Relaxed structures: I-43m Li3NbO4(110) on P31c Ge3N4(10-10)

2 cells of Li3NbO4(110) on 2 of Ge3N4(10-10), with [001] along [1-210]; the film is strained by +0.4% and −1.8% in the plane and +0.8% along its normal. The learned potential PET-MAD placed the film on the substrate, for up to three pairs of terminations. DFT then relaxed up to 6 Å on each side of the interface, with the rest of the substrate held and the rest of the film rigid, and the same atoms of each slab alone.

The interface (72 Ge, 72 Li, 96 N, 24 Nb and 96 O atoms), relaxed in r2SCAN+rVV10:
360
Lattice="0 8.2073 0 -11.8711 0 0 0 0 53.76" pbc="T T F"
Ge -6.013 0.799 7.136
Ge -0.078 0.799 7.136
N -10.157 1.063 7.282
N -4.222 1.063 7.282
N -9.619 4.078 7.491
N -3.684 4.078 7.491
N -11.764 7.285 7.718
N -5.828 7.285 7.718
N -7.36 1.734 7.766
N -1.425 1.734 7.766
Ge -9.124 2.467 7.83
Ge -3.189 2.467 7.83
N -8.726 6.63 8.108
N -2.79 6.63 8.108
Ge -10.057 7.738 8.377
Ge -4.122 7.738 8.377
Ge -7.123 6.827 8.94
Ge -1.187 6.827 8.94
Ge -9.059 4.948 8.954
Ge -3.124 4.948 8.954
Ge -7.186 1.698 9.679
Ge -1.251 1.698 9.679
N -7.273 5.161 9.666
N -1.338 5.161 9.666
N -8.803 2.528 9.78
N -2.868 2.528 9.78
N -10.173 0.004 10.152
N -4.238 0.004 10.152
N -11.663 2.604 10.187
N -5.728 2.604 10.187
N -7.145 8.18 10.187
N -1.21 8.18 10.187
N -10.307 5.278 10.33
N -4.372 5.278 10.33
Ge -10.144 1.727 10.733
Ge -4.208 1.727 10.733
Ge -5.962 4.372 10.666
Ge -0.026 4.372 10.666
Ge -10.12 6.816 11.315
Ge -4.184 6.816 11.315
Ge -7.14 7.851 11.959
Ge -1.205 7.851 11.959
N -11.611 6.886 12.376
N -8.644 6.915 12.393
N -5.676 6.886 12.376
N -2.708 6.915 12.393
N -6.308 4.104 12.49
N -0.373 4.104 12.49
N -10.255 1.777 12.562
N -4.32 1.777 12.562
N -7.288 1.226 12.88
N -1.352 1.226 12.88
Ge -5.936 2.436 13.17
Ge -0.001 2.436 13.17
Ge -5.936 5.526 13.595
Ge -0.001 5.526 13.595
Ge -8.904 1.423 13.755
Ge -2.968 1.423 13.755
Ge -8.904 6.54 14.18
Ge -2.968 6.54 14.18
N -10.255 5.329 14.47
N -4.32 5.329 14.47
N -7.288 5.88 14.788
N -1.352 5.88 14.788
N -9.276 0 14.86
N -3.34 0 14.86
N -11.611 2.811 14.957
N -8.644 2.782 14.974
N -5.676 2.811 14.957
N -2.708 2.782 14.974
Ge -10.109 3.767 15.428
Ge -4.173 3.767 15.428
Ge -7.141 2.712 16.037
Ge -1.206 2.712 16.037
Ge -8.904 0.245 16.644
Ge -2.968 0.245 16.644
Ge -7.141 5.831 16.62
Ge -1.206 5.831 16.62
N -7.288 1.101 16.911
N -1.352 1.101 16.911
N -10.104 4.104 17.229
N -7.136 4.104 17.229
N -4.168 4.104 17.229
N -1.201 4.104 17.229
N -11.611 6.717 17.246
N -8.644 6.717 17.212
N -5.676 6.717 17.246
N -2.708 6.717 17.212
N -10.255 1.101 17.547
N -4.32 1.101 17.547
Ge -5.936 0.245 17.814
Ge -0.001 0.245 17.814
Ge -10.109 5.831 17.838
Ge -4.173 5.831 17.838
Ge -10.109 2.712 18.421
Ge -4.173 2.712 18.421
Ge -7.141 3.767 19.03
Ge -1.206 3.767 19.03
N -11.611 2.782 19.484
N -8.644 2.811 19.501
N -5.676 2.782 19.484
N -2.708 2.811 19.501
N -6.308 0 19.598
N -0.373 0 19.598
N -10.255 5.88 19.67
N -4.32 5.88 19.67
N -7.288 5.329 19.988
N -1.352 5.329 19.988
Ge -5.936 6.54 20.278
Ge -0.001 6.54 20.278
Ge -5.936 1.423 20.702
Ge -0.001 1.423 20.702
Ge -8.904 5.526 20.863
Ge -2.968 5.526 20.863
Ge -8.904 2.436 21.288
Ge -2.968 2.436 21.288
N -10.255 1.226 21.577
N -4.32 1.226 21.577
N -7.288 1.777 21.895
N -1.352 1.777 21.895
N -9.276 4.104 21.967
N -3.34 4.104 21.967
N -11.611 6.915 22.065
N -8.644 6.886 22.081
N -5.676 6.915 22.065
N -2.708 6.886 22.081
Ge -10.108 7.859 22.502
Ge -4.176 7.856 22.553
Ge -1.219 6.822 23.13
Ge -7.14 6.828 23.152
Ge -7.12 1.778 23.697
Ge -1.212 1.756 23.73
Ge -8.924 4.374 23.774
Ge -2.995 4.389 23.799
N -7.316 5.266 24.118
N -1.404 5.284 24.128
N -1.277 0.016 24.278
N -7.136 0.056 24.303
N -8.634 2.628 24.282
N -2.722 2.627 24.331
N -5.67 2.7 24.265
N -10.081 8.183 24.27
N -4.226 8.174 24.346
N -11.684 2.516 24.662
Ge -4.233 1.724 24.817
N -10.212 5.173 24.783
N -4.315 5.231 24.818
Ge -10.038 1.678 24.866
Ge -5.961 4.375 25.061
Ge -0.113 4.889 25.42
Ge -10.091 6.845 25.52
Ge -4.301 6.868 25.724
Ge -1.228 7.697 26.023
Ge -7.104 7.889 26.087
N -11.737 6.587 26.303
Ge -0.103 2.363 26.564
N -10.235 1.677 26.735
N -4.389 1.752 26.663
N -8.775 7.278 26.702
N -6.488 4.04 26.758
N -5.771 6.937 26.784
N -2.883 7.368 26.844
N -0.618 3.99 26.91
N -1.124 0.983 27.141
N -7.288 1.096 27.344
Ge -6.007 2.456 27.301
Ge -2.947 0.979 27.452
Li -7.318 5.589 27.459
Ge -9.076 0.646 27.675
Li -0.444 4.949 28.47
Li -6.076 8.175 28.569
Li -11.82 8.134 28.703
O -2.769 1.929 28.989
O -5.557 2.258 29.078
O -8.254 6.079 29.052
O -11.298 6.341 29.136
O -9.701 0.357 29.371
Nb -9.706 6.352 30.024
Li -1.175 2.256 30.182
Nb -4.084 2.478 30.241
Li -9.856 2.062 30.424
Li -6.937 2.127 30.396
O -3.909 4.258 30.441
O -0.865 4.295 30.406
Li -6.922 6.19 30.432
O -6.777 0.081 30.462
O -0.947 0.216 30.461
O -9.834 4.348 30.526
Li -3.884 6.161 30.512
Li -0.758 6.368 30.532
O -3.964 0.15 30.579
O -6.9 4.254 30.591
Nb -2.262 0.07 31.767
O -5.308 2.138 31.846
O -8.408 2.232 31.78
O -2.622 2.173 31.782
O -11.285 2.277 31.779
Nb -11.53 4.144 31.8
Nb -8.183 4.111 31.849
Li -2.452 4.399 31.813
O -11.188 6.276 31.848
O -8.519 6.312 31.796
O -2.411 6.4 31.808
Li -5.408 4.409 31.921
O -5.374 6.324 31.891
Nb -5.566 8.176 31.858
Li -11.428 0.315 31.991
Li -8.285 0.261 31.969
O -3.913 0.257 33.225
O -9.869 4.366 33.212
O -9.866 0.097 33.252
O -6.796 0.172 33.299
O -1.079 0.212 33.261
Li -9.861 2.072 33.263
O -3.92 4.187 33.326
O -7.015 4.262 33.334
O -0.861 4.264 33.254
Li -3.883 6.166 33.297
Li -6.97 2.178 33.52
Li -0.864 2.209 33.497
Nb -3.924 2.328 33.547
Li -6.807 6.277 33.535
Li -1.055 6.31 33.464
Nb -9.877 6.431 33.519
Li -11.489 0.202 34.73
Li -8.238 0.199 34.73
O -5.36 2.212 34.739
O -2.5 2.214 34.739
Li -5.553 4.306 34.73
Li -2.302 4.303 34.73
O -11.296 6.316 34.739
O -8.436 6.317 34.739
Li -5.555 0.202 34.916
Li -2.3 0.198 34.914
O -11.296 2.212 34.908
O -8.434 2.214 34.906
Li -11.491 4.305 34.916
Li -8.235 4.302 34.914
O -5.361 6.315 34.908
O -2.498 6.318 34.906
Nb -9.864 2.348 36.115
Nb -3.929 6.451 36.115
Li -6.807 2.191 36.163
Li -1.048 2.196 36.165
Li -6.983 6.3 36.165
Li -0.872 6.295 36.163
O -3.93 0.101 36.329
O -9.866 4.204 36.329
O -6.977 0.182 36.371
O -0.882 0.18 36.371
Li -3.924 2.089 36.363
O -6.818 4.284 36.371
O -1.042 4.285 36.371
Li -9.859 6.193 36.363
O -9.863 0.241 36.451
O -3.928 4.345 36.451
Nb -11.547 0.046 37.801
Nb -8.185 0.043 37.802
Li -5.358 0.31 37.802
Li -2.507 0.306 37.803
O -8.536 2.146 37.801
O -11.205 2.152 37.802
O -5.39 2.295 37.802
O -2.467 2.291 37.802
Nb -2.249 4.147 37.802
Nb -5.612 4.15 37.801
Li -11.293 4.413 37.802
Li -8.442 4.41 37.803
O -2.6 6.25 37.801
O -5.27 6.256 37.802
O -11.326 6.399 37.802
O -8.402 6.395 37.802
O -9.863 0.241 39.151
O -6.979 0.181 39.233
O -0.879 0.181 39.236
Li -3.924 2.089 39.239
O -6.814 4.285 39.236
O -3.927 4.345 39.151
O -1.043 4.285 39.233
Li -9.86 6.192 39.239
O -3.93 0.1 39.274
O -9.866 4.203 39.274
Li -6.807 2.193 39.442
Li -1.047 2.196 39.439
Li -6.982 6.3 39.439
Li -0.871 6.297 39.442
Nb -9.866 2.347 39.489
Nb -3.931 6.45 39.489
Li -5.553 0.202 40.689
Li -2.302 0.199 40.688
O -11.296 2.212 40.698
O -8.436 2.214 40.697
Li -11.489 4.306 40.689
Li -8.238 4.303 40.688
O -5.36 6.316 40.698
O -2.5 6.317 40.697
Li -11.491 0.202 40.875
Li -8.235 0.198 40.873
O -5.361 2.212 40.866
O -2.498 2.214 40.865
Li -5.555 4.305 40.875
Li -2.3 4.302 40.873
O -11.296 6.315 40.866
O -8.434 6.318 40.865
Li -6.987 2.19 42.092
Li -0.873 2.188 42.092
Nb -3.929 2.34 42.078
Li -6.809 6.292 42.092
Li -1.052 6.294 42.092
Nb -9.864 6.444 42.078
O -9.866 0.099 42.305
O -6.801 0.171 42.292
O -1.057 0.173 42.291
Li -9.864 2.093 42.29
O -3.931 4.203 42.305
O -6.993 4.277 42.291
O -0.866 4.274 42.292
Li -3.929 6.197 42.29
O -3.929 0.242 42.382
O -9.864 4.345 42.382
Nb -5.612 0.054 43.741
Nb -2.245 0.056 43.742
Li -11.28 0.262 43.745
Li -8.451 0.259 43.746
Nb -11.548 4.158 43.741
Nb -8.181 4.16 43.742
Li -5.345 4.365 43.745
Li -2.515 4.362 43.746
O -5.275 2.14 43.764
O -2.585 2.143 43.764
O -11.34 2.282 43.775
O -8.386 2.282 43.775
O -11.21 6.244 43.764
O -8.52 6.246 43.764
O -5.405 6.385 43.775
O -2.45 6.386 43.775
Li -9.862 2.029 44.942
Li -3.927 6.133 44.942
O -6.881 0.205 45.095
O -3.93 0.214 45.068
O -0.977 0.209 45.094
Li -6.737 2.211 45.138
Li -1.123 2.214 45.142
O -9.865 4.317 45.068
O -6.913 4.313 45.094
O -0.946 4.308 45.095
Li -7.058 6.317 45.142
Li -0.802 6.314 45.138
O -9.865 0.132 45.389
O -3.929 4.236 45.389
Nb -3.93 2.23 45.601
Nb -9.866 6.334 45.601
Li -11.564 0.023 46.399
Li -8.165 0.02 46.401
Li -5.629 4.127 46.399
Li -2.229 4.124 46.401
O -5.44 2.302 46.617
O -2.423 2.299 46.619
O -11.375 6.405 46.617
O -8.358 6.402 46.619

The strained slab of I-43m Li3NbO4(110) alone (72 Li, 24 Nb and 96 O atoms), relaxed in r2SCAN+rVV10:
192
Lattice="0 8.2073 0 -11.8711 0 0 0 0 30.72" pbc="T T F"
O -5.427 2.266 6.545
O -2.415 2.266 6.544
O -11.362 6.37 6.545
O -8.35 6.37 6.544
Li -5.623 4.098 6.736
Li -2.218 4.098 6.735
Li -11.559 8.201 6.736
Li -8.153 8.202 6.735
Nb -3.921 2.204 7.564
Nb -9.856 6.308 7.564
O -9.856 0.097 7.778
O -3.92 4.2 7.778
Li -6.747 2.185 8.013
Li -1.095 2.185 8.012
Li -7.03 6.288 8.012
Li -0.811 6.289 8.013
O -6.872 0.178 8.06
O -3.921 0.192 8.093
O -0.97 0.179 8.06
O -9.856 4.296 8.093
O -6.905 4.283 8.06
O -0.936 4.282 8.06
Li -9.856 2.001 8.204
Li -3.92 6.105 8.204
Nb -5.601 0.032 9.411
Nb -2.239 0.032 9.412
Li -11.278 0.227 9.408
Li -8.433 0.226 9.409
O -5.271 2.117 9.397
O -2.571 2.117 9.397
O -11.331 2.257 9.382
O -8.38 2.258 9.382
Nb -11.537 4.135 9.411
Nb -8.175 4.136 9.412
Li -5.343 4.331 9.408
Li -2.499 4.33 9.408
O -11.206 6.221 9.397
O -8.506 6.221 9.397
O -5.395 6.361 9.382
O -2.445 6.361 9.382
O -3.92 0.212 10.775
O -9.856 4.316 10.775
O -9.856 0.067 10.853
O -6.787 0.142 10.867
O -1.052 0.142 10.866
Li -9.855 2.064 10.866
O -6.988 4.246 10.866
O -3.921 4.171 10.853
O -0.852 4.246 10.867
Li -3.92 6.168 10.866
Li -6.98 2.164 11.059
Li -0.86 2.164 11.06
Nb -3.921 2.309 11.084
Li -6.795 6.268 11.06
Li -1.045 6.268 11.059
Nb -9.856 6.412 11.084
Li -11.479 0.173 12.289
Li -8.228 0.17 12.288
O -5.351 2.183 12.298
O -2.491 2.185 12.297
Li -5.544 4.277 12.289
Li -2.293 4.274 12.288
O -11.286 6.287 12.298
O -8.426 6.288 12.297
Li -5.546 0.172 12.474
Li -2.29 0.169 12.473
O -11.287 2.182 12.466
O -8.425 2.185 12.464
Li -11.481 4.276 12.474
Li -8.226 4.273 12.473
O -5.351 6.286 12.466
O -2.489 6.289 12.464
Li -6.798 2.162 13.722
Li -1.038 2.167 13.724
Nb -9.855 2.318 13.674
Li -6.974 6.271 13.724
Li -0.862 6.266 13.722
Nb -3.919 6.422 13.674
O -3.921 0.071 13.887
O -6.968 0.153 13.93
O -0.873 0.151 13.93
Li -3.914 2.06 13.922
O -9.856 4.175 13.887
O -6.809 4.255 13.93
O -1.032 4.256 13.93
Li -9.85 6.164 13.922
O -9.854 0.212 14.009
O -3.918 4.316 14.009
Nb -11.538 0.017 15.36
Nb -8.176 0.014 15.36
Li -5.348 0.281 15.36
Li -2.497 0.277 15.361
O -11.196 2.123 15.361
O -8.526 2.117 15.36
O -5.38 2.266 15.361
O -2.457 2.262 15.361
Nb -5.602 4.121 15.36
Nb -2.24 4.118 15.36
Li -11.284 4.384 15.36
Li -8.433 4.38 15.361
O -5.26 6.227 15.361
O -2.591 6.221 15.36
O -11.316 6.37 15.361
O -8.393 6.366 15.361
O -9.853 0.212 16.71
O -3.918 4.316 16.71
O -3.921 0.07 16.833
O -6.969 0.152 16.791
O -0.869 0.152 16.794
Li -3.915 2.06 16.797
O -9.857 4.174 16.833
O -6.805 4.256 16.794
O -1.033 4.256 16.791
Li -9.851 6.163 16.797
Li -6.797 2.164 17
Li -1.037 2.167 16.997
Nb -9.857 2.317 17.048
Li -6.973 6.271 16.997
Li -0.862 6.268 17
Nb -3.921 6.421 17.048
Li -5.544 0.173 18.247
Li -2.293 0.17 18.247
Li -11.479 4.277 18.247
Li -8.228 4.274 18.247
O -11.286 2.183 18.257
O -8.426 2.185 18.256
O -5.351 6.287 18.257
O -2.491 6.288 18.256
Li -11.481 0.172 18.433
Li -8.226 0.169 18.432
O -5.351 2.182 18.425
O -2.489 2.185 18.423
Li -5.546 4.276 18.433
Li -2.29 4.273 18.432
O -11.287 6.286 18.425
O -8.425 6.289 18.423
Nb -3.919 2.311 19.637
Nb -9.855 6.415 19.637
Li -6.978 2.161 19.651
Li -0.864 2.159 19.651
Li -6.799 6.263 19.651
Li -1.042 6.265 19.651
O -1.048 0.144 19.85
Li -9.855 2.064 19.848
O -6.983 4.248 19.85
Li -3.919 6.168 19.848
O -9.857 0.07 19.863
O -6.792 0.142 19.85
O -3.919 0.213 19.941
O -3.921 4.174 19.863
O -0.856 4.245 19.85
O -9.855 4.316 19.941
Nb -5.603 0.025 21.3
Nb -2.236 0.027 21.3
Li -11.271 0.233 21.303
Li -8.441 0.23 21.304
O -5.265 2.111 21.323
O -2.575 2.114 21.322
O -11.331 2.253 21.334
O -8.376 2.253 21.334
Nb -11.539 4.129 21.3
Nb -8.171 4.131 21.3
Li -5.335 4.336 21.303
Li -2.506 4.333 21.304
O -11.201 6.215 21.323
O -8.511 6.217 21.322
O -5.395 6.356 21.334
O -2.441 6.357 21.334
Li -9.853 2 22.501
Li -3.917 6.104 22.501
O -3.92 0.184 22.626
O -9.856 4.288 22.626
O -6.872 0.175 22.653
O -0.968 0.18 22.653
Li -6.728 2.182 22.696
Li -1.113 2.185 22.701
O -6.904 4.284 22.653
O -0.936 4.279 22.653
Li -7.049 6.288 22.701
Li -0.792 6.285 22.696
O -9.855 0.103 22.948
O -3.92 4.207 22.948
Nb -3.921 2.201 23.16
Nb -9.857 6.305 23.16
Li -5.619 4.098 23.957
Li -2.22 4.095 23.959
Li -11.555 8.202 23.957
Li -8.155 8.199 23.959
O -5.43 2.272 24.175
O -2.413 2.269 24.177
O -11.366 6.376 24.175
O -8.349 6.373 24.177

The interface (72 Ge, 72 Li, 96 N, 24 Nb and 96 O atoms), relaxed in r2SCAN+rVV10:
360
Lattice="0 8.2073 0 -11.8711 0 0 0 0 53.76" pbc="T T F"
Ge -6.013 0.799 7.163
Ge -0.078 0.799 7.163
N -10.157 1.063 7.309
N -4.222 1.063 7.309
N -9.619 4.078 7.518
N -3.684 4.078 7.518
N -11.764 7.285 7.745
N -5.828 7.285 7.745
N -7.36 1.734 7.793
N -1.425 1.734 7.793
Ge -9.124 2.467 7.857
Ge -3.189 2.467 7.857
N -8.726 6.63 8.135
N -2.79 6.63 8.135
Ge -10.057 7.738 8.404
Ge -4.122 7.738 8.404
Ge -9.059 4.948 8.981
Ge -3.124 4.948 8.981
Ge -7.123 6.827 8.967
Ge -1.187 6.827 8.967
Ge -7.186 1.698 9.706
Ge -1.251 1.698 9.706
N -7.273 5.161 9.693
N -1.338 5.161 9.693
N -8.803 2.528 9.807
N -2.868 2.528 9.807
N -10.173 0.004 10.179
N -4.238 0.004 10.179
N -11.663 2.604 10.214
N -5.728 2.604 10.214
N -7.145 8.18 10.214
N -1.21 8.18 10.214
N -10.307 5.278 10.357
N -4.372 5.278 10.357
Ge -5.962 4.372 10.693
Ge -0.026 4.372 10.693
Ge -10.144 1.727 10.76
Ge -4.208 1.727 10.76
Ge -10.12 6.816 11.342
Ge -4.184 6.816 11.342
Ge -7.14 7.851 11.986
Ge -1.205 7.851 11.986
N -11.611 6.886 12.403
N -8.644 6.915 12.42
N -5.676 6.886 12.403
N -2.708 6.915 12.42
N -6.308 4.104 12.517
N -0.373 4.104 12.517
N -10.255 1.777 12.589
N -4.32 1.777 12.589
N -7.288 1.226 12.907
N -1.352 1.226 12.907
Ge -5.936 2.436 13.197
Ge -0.001 2.436 13.197
Ge -5.936 5.526 13.622
Ge -0.001 5.526 13.622
Ge -8.904 1.423 13.782
Ge -2.968 1.423 13.782
Ge -8.904 6.54 14.207
Ge -2.968 6.54 14.207
N -10.255 5.329 14.496
N -4.32 5.329 14.496
N -7.288 5.88 14.815
N -1.352 5.88 14.815
N -9.276 0 14.887
N -3.34 0 14.887
N -11.611 2.811 14.984
N -8.644 2.782 15.001
N -5.676 2.811 14.984
N -2.708 2.782 15.001
Ge -10.109 3.767 15.455
Ge -4.173 3.767 15.455
Ge -7.141 2.712 16.064
Ge -1.206 2.712 16.064
Ge -7.141 5.831 16.647
Ge -1.206 5.831 16.647
Ge -8.904 0.245 16.671
Ge -2.968 0.245 16.671
N -7.288 1.101 16.938
N -1.352 1.101 16.938
N -8.644 6.717 17.239
N -2.708 6.717 17.239
N -10.104 4.104 17.256
N -7.136 4.104 17.256
N -4.168 4.104 17.256
N -1.201 4.104 17.256
N -11.611 6.717 17.273
N -5.676 6.717 17.273
N -10.255 1.101 17.574
N -4.32 1.101 17.574
Ge -5.936 0.245 17.841
Ge -0.001 0.245 17.841
Ge -10.109 5.831 17.865
Ge -4.173 5.831 17.865
Ge -10.109 2.712 18.448
Ge -4.173 2.712 18.448
Ge -7.141 3.767 19.057
Ge -1.206 3.767 19.057
N -11.611 2.782 19.511
N -8.644 2.811 19.528
N -5.676 2.782 19.511
N -2.708 2.811 19.528
N -6.308 0 19.625
N -0.373 0 19.625
N -10.255 5.88 19.697
N -4.32 5.88 19.697
N -7.288 5.329 20.015
N -1.352 5.329 20.015
Ge -5.936 6.54 20.305
Ge -0.001 6.54 20.305
Ge -5.936 1.423 20.729
Ge -0.001 1.423 20.729
Ge -8.904 5.526 20.89
Ge -2.968 5.526 20.89
Ge -8.904 2.436 21.314
Ge -2.968 2.436 21.314
N -10.255 1.226 21.604
N -4.32 1.226 21.604
N -7.288 1.777 21.922
N -1.352 1.777 21.922
N -9.276 4.104 21.994
N -3.34 4.104 21.994
N -11.611 6.915 22.092
N -8.644 6.886 22.108
N -5.676 6.915 22.092
N -2.708 6.886 22.108
Ge -10.11 7.861 22.527
Ge -4.175 7.857 22.572
Ge -7.139 6.822 23.174
Ge -1.219 6.822 23.172
Ge -7.144 1.793 23.726
Ge -1.244 1.752 23.762
Ge -8.94 4.396 23.805
Ge -3.001 4.391 23.822
N -7.334 5.286 24.209
N -1.418 5.29 24.194
N -10.115 0.013 24.286
N -1.284 0.014 24.314
N -7.165 0.061 24.28
N -8.66 2.649 24.293
N -2.751 2.632 24.342
N -5.719 2.708 24.364
N -4.231 8.185 24.352
N -11.75 2.579 24.688
Ge -10.099 1.733 24.841
Ge -4.249 1.728 24.839
N -10.225 5.184 24.839
N -4.314 5.221 24.847
Ge -5.956 4.393 25.163
Ge -0.13 4.919 25.513
Ge -10.136 6.882 25.539
Ge -4.307 6.874 25.716
Ge -7.124 7.879 26.044
Ge -1.249 7.715 26.083
N -11.752 6.612 26.347
Ge -0.147 2.375 26.599
N -4.389 1.73 26.669
N -10.267 1.772 26.692
N -5.815 6.88 26.704
N -8.814 7.294 26.718
N -6.387 4.048 26.923
N -2.909 7.315 26.878
N -1.249 1.058 27.061
N -0.497 4.038 27.098
Li -7.571 5.598 27.116
N -7.335 1.122 27.16
Ge -6.008 2.354 27.292
Ge -3.007 0.912 27.511
Ge -9.092 0.761 27.564
Li -1.932 4.013 28.499
Li -11.076 4.551 28.742
Li -6.233 7.783 28.655
Li -6.451 4.554 28.944
O -7.581 6.079 28.92
O -2.896 1.857 29.035
O -5.737 2.047 29.062
O -9.417 0.577 29.3
O -10.501 6.264 29.281
Nb -8.904 6.85 29.862
Li -0.325 6.524 30.144
O -1.081 4.125 30.202
Li -1.285 1.856 30.325
Nb -4.314 2.257 30.323
O -4.219 4.071 30.336
Li -7.268 1.891 30.378
Li -10.159 1.926 30.545
O -10.164 3.852 30.496
O -7.245 3.876 30.484
O -4.32 8.13 30.539
O -1.258 8.134 30.523
Li -4.233 5.965 30.596
O -7.229 8.168 30.55
Nb -8.566 3.901 31.737
Nb -11.846 4.006 31.702
O -8.841 6.152 31.684
O -5.61 1.934 31.813
O -2.935 1.936 31.787
O -11.703 2.063 31.794
Nb -2.587 7.967 31.783
O -8.722 2.026 31.912
Li -5.836 4.199 31.939
Li -2.783 4.216 31.893
O -5.691 6.11 31.926
O -2.846 6.141 31.902
Nb -5.907 7.922 31.883
O -11.636 6.016 31.959
Li -11.783 0.115 32.053
Li -8.611 0.194 32.232
O -4.292 0.051 33.207
O -1.224 4.016 33.172
O -10.197 4.17 33.159
O -10.216 8.088 33.25
Li -10.265 1.925 33.27
O -4.284 3.955 33.299
O -7.382 4.085 33.255
Li -4.246 5.925 33.334
O -7.114 8.156 33.329
O -1.451 8.181 33.282
Li -1.193 2.033 33.407
Li -1.361 6.026 33.402
Li -7.372 2.052 33.507
Li -7.182 6.032 33.537
Nb -10.274 6.2 33.498
Nb -4.288 2.102 33.559
O -5.727 1.995 34.736
O -2.868 1.994 34.736
Li -5.925 4.084 34.727
Li -2.674 4.087 34.727
O -11.663 6.099 34.736
O -8.803 6.097 34.736
Li -11.861 8.188 34.727
Li -8.61 8.191 34.727
O -11.665 1.996 34.903
O -8.803 1.993 34.905
Li -11.864 4.083 34.911
Li -8.608 4.087 34.913
O -5.729 6.099 34.903
O -2.867 6.097 34.905
Li -5.928 8.187 34.911
Li -2.672 8.19 34.913
Nb -10.234 2.129 36.112
Nb -4.299 6.233 36.112
Li -7.18 1.978 36.162
Li -1.42 1.973 36.16
Li -7.356 6.076 36.16
Li -1.244 6.082 36.162
O -10.233 3.986 36.326
O -4.297 8.089 36.326
O -10.235 0.023 36.448
Li -4.304 1.871 36.36
O -7.186 4.067 36.368
O -4.3 4.126 36.448
O -1.41 4.066 36.368
Li -10.239 5.974 36.36
O -7.345 8.169 36.368
O -1.25 8.171 36.368
Li -5.721 0.088 37.8
Li -2.87 0.091 37.799
O -11.563 1.927 37.798
O -8.894 1.934 37.799
O -5.761 2.073 37.799
O -2.838 2.077 37.8
Nb -5.978 3.928 37.799
Nb -2.616 3.932 37.798
Li -11.656 4.191 37.8
Li -8.805 4.195 37.799
O -5.627 6.031 37.798
O -2.958 6.037 37.799
O -11.697 6.176 37.799
O -8.773 6.18 37.8
Nb -8.551 8.035 37.798
Nb -0.043 8.032 37.799
O -10.236 0.023 39.148
O -4.301 4.126 39.148
Li -4.303 1.87 39.236
O -7.185 4.067 39.23
O -1.413 4.066 39.233
Li -10.239 5.974 39.236
O -7.349 8.17 39.233
O -1.249 8.17 39.23
O -10.233 3.985 39.271
O -4.297 8.088 39.271
Li -7.181 1.978 39.436
Li -1.421 1.974 39.439
Li -7.357 6.078 39.439
Li -1.245 6.082 39.436
Nb -10.233 2.128 39.486
Nb -4.297 6.232 39.486
O -11.663 1.995 40.694
O -8.803 1.994 40.695
Li -11.861 4.084 40.685
Li -8.61 4.087 40.686
O -5.727 6.099 40.694
O -2.868 6.097 40.695
Li -5.925 8.188 40.685
Li -2.674 8.191 40.686
O -5.729 1.996 40.861
O -2.867 1.993 40.863
Li -5.928 4.083 40.87
Li -2.672 4.087 40.872
O -11.665 6.099 40.861
O -8.803 6.097 40.863
Li -11.864 8.187 40.87
Li -8.608 8.19 40.872
Li -1.25 1.938 42.109
Li -7.369 1.999 42.091
Nb -4.299 2.132 42.075
Li -7.185 6.041 42.109
Li -1.434 6.103 42.091
Nb -10.235 6.235 42.075
Li -10.222 1.871 42.275
O -4.285 3.989 42.28
O -7.365 4.053 42.274
O -1.255 4.067 42.327
Li -4.286 5.974 42.275
O -10.22 8.092 42.28
O -7.191 8.171 42.327
O -1.429 8.156 42.274
O -4.325 0.022 42.388
O -10.261 4.125 42.388
Li -8.77 0.086 43.685
O -8.727 2.05 43.724
Nb -11.867 3.946 43.706
Li -2.835 4.19 43.685
O -2.791 6.153 43.724
Nb -5.932 8.049 43.706
Li -11.609 0.046 43.811
O -5.585 1.94 43.771
O -2.91 1.905 43.756
O -11.693 2.067 43.762
Nb -8.512 3.92 43.766
Li -5.673 4.15 43.811
O -11.521 6.044 43.771
O -8.845 6.008 43.756
O -5.757 6.171 43.762
Nb -2.576 8.024 43.766
Li -10.189 1.81 44.891
Li -4.253 5.914 44.891
O -7.242 4.04 45.069
O -10.201 4.057 45.12
O -1.306 8.144 45.069
O -4.266 8.161 45.12
O -7.053 0 45.226
Li -1.36 1.872 45.21
O -1.118 4.104 45.226
Li -7.296 5.976 45.21
Li -6.925 2.147 45.262
O -4.122 4.068 45.256
Li -0.989 6.251 45.262
O -10.058 8.171 45.256
Nb -4.163 2.182 45.549
Nb -10.098 6.285 45.549
Li -2.555 4.025 46.364
Li -8.491 8.129 46.364
Li -5.614 0.088 46.482
Li -11.55 4.191 46.482
O -5.595 1.886 46.645
O -2.671 2.184 46.593
O -11.531 5.99 46.645
O -8.607 6.288 46.593
